Relaxed crystal structures

KBrF4 (I4/mcm), relaxed in PBE0:
{"group": "I4/mcm", "cell": {"a": 6.263, "c": 11.218}, "sites": [["K", "4a", 0, 0, 0.25], ["Br", "4d", 0, 0.5, 0], ["F", "16l", 0.1512, 0.6512, 0.1196]]}

KSbF6 (I4/m), relaxed in PBE0:
{"group": "I4/m", "cell": {"a": 6.388, "c": 9.098}, "sites": [["Sb", "2a", 0, 0, 0], ["K", "2b", 0, 0, 0.5], ["F", "4e", 0, 0, 0.2076], ["F", "8h", 0.2379, 0.1756, 0]]}

KSbF6 (R-3), relaxed in PBE0:
{"group": "R-3", "cell": {"a": 7.649, "c": 7.752}, "sites": [["Sb", "3a", 0, 0, 0], ["K", "3b", 0, 0, 0.5], ["F", "18f", 0.0795, 0.2267, 0.1442]]}

K2ThF6 (I4/mmm), relaxed in PBE0:
{"group": "I4/mmm", "cell": {"a": 7.766, "c": 8.249}, "sites": [["K", "4d", 0, 0.5, 0.25], ["Th", "2a", 0, 0, 0], ["F", "4e", 0, 0, 0.2637], ["F", "8i", 0.2906, 0, 0]]}

KBrF4 (P4/mmm), relaxed in PBE0:
{"group": "P4/mmm", "cell": {"a": 5.636, "c": 3.758}, "sites": [["Br", "1a", 0, 0, 0], ["K", "1d", 0.5, 0.5, 0.5], ["F", "4j", 0.2371, 0.2371, 0]]}

KIF4 (C2/m), relaxed in PBE0:
{"group": "C2/m", "cell": {"a": 8.178, "b": 8.182, "c": 3.855, "beta": 97.92}, "sites": [["I", "2a", 0, 0, 0], ["K", "2d", 0, 0.5, 0.5], ["F", "4g", 0, 0.2468, 0], ["F", "4i", 0.2378, 0, 0.913]]}
